Relaxed crystal structures

K3Ca2La3S8 (R-3m), relaxed in r2SCAN:
{"group": "R-3m", "cell": {"a": 8.5, "c": 21.073}, "sites": [["Ca", "3a", 0, 0, 0], ["Ca", "3b", 0, 0, 0.5], ["K", "9e", 0.5, 0, 0], ["La", "9d", 0.5, 0, 0.5], ["S", "6c", 0, 0, 0.2384], ["S", "18h", 0.1602, 0.8398, 0.0901]]}

Tl3Ca2La3S8 (R-3m), relaxed in r2SCAN:
{"group": "R-3m", "cell": {"a": 8.508, "c": 21.334}, "sites": [["Ca", "3a", 0, 0, 0], ["Ca", "3b", 0, 0, 0.5], ["Tl", "9e", 0.5, 0, 0], ["La", "9d", 0.5, 0, 0.5], ["S", "6c", 0, 0, 0.2369], ["S", "18h", 0.1594, 0.8406, 0.0915]]}

Na3Ca2Ac3S8 (R-3m), relaxed in r2SCAN:
{"group": "R-3m", "cell": {"a": 8.524, "c": 20.118}, "sites": [["Ca", "3a", 0, 0, 0], ["Ca", "3b", 0, 0, 0.5], ["Na", "9e", 0.5, 0, 0], ["Ac", "9d", 0.5, 0, 0.5], ["S", "6c", 0, 0, 0.249], ["S", "18h", 0.1661, 0.8339, 0.0834]]}

K3Ca2Cm3S8 (R-3m), relaxed in r2SCAN:
{"group": "R-3m", "cell": {"a": 8.273, "c": 20.996}, "sites": [["Ca", "3a", 0, 0, 0], ["Ca", "3b", 0, 0, 0.5], ["K", "9e", 0.5, 0, 0], ["Cm", "9d", 0.5, 0, 0.5], ["S", "6c", 0, 0, 0.2368], ["S", "18h", 0.1588, 0.8412, 0.0918]]}

K3Ca2U3S8 (R-3m), relaxed in r2SCAN:
{"group": "R-3m", "cell": {"a": 8.294, "c": 21.07}, "sites": [["Ca", "3a", 0, 0, 0], ["Ca", "3b", 0, 0, 0.5], ["K", "9e", 0.5, 0, 0], ["U", "9d", 0.5, 0, 0.5], ["S", "6c", 0, 0, 0.2365], ["S", "18h", 0.1591, 0.8409, 0.0911]]}
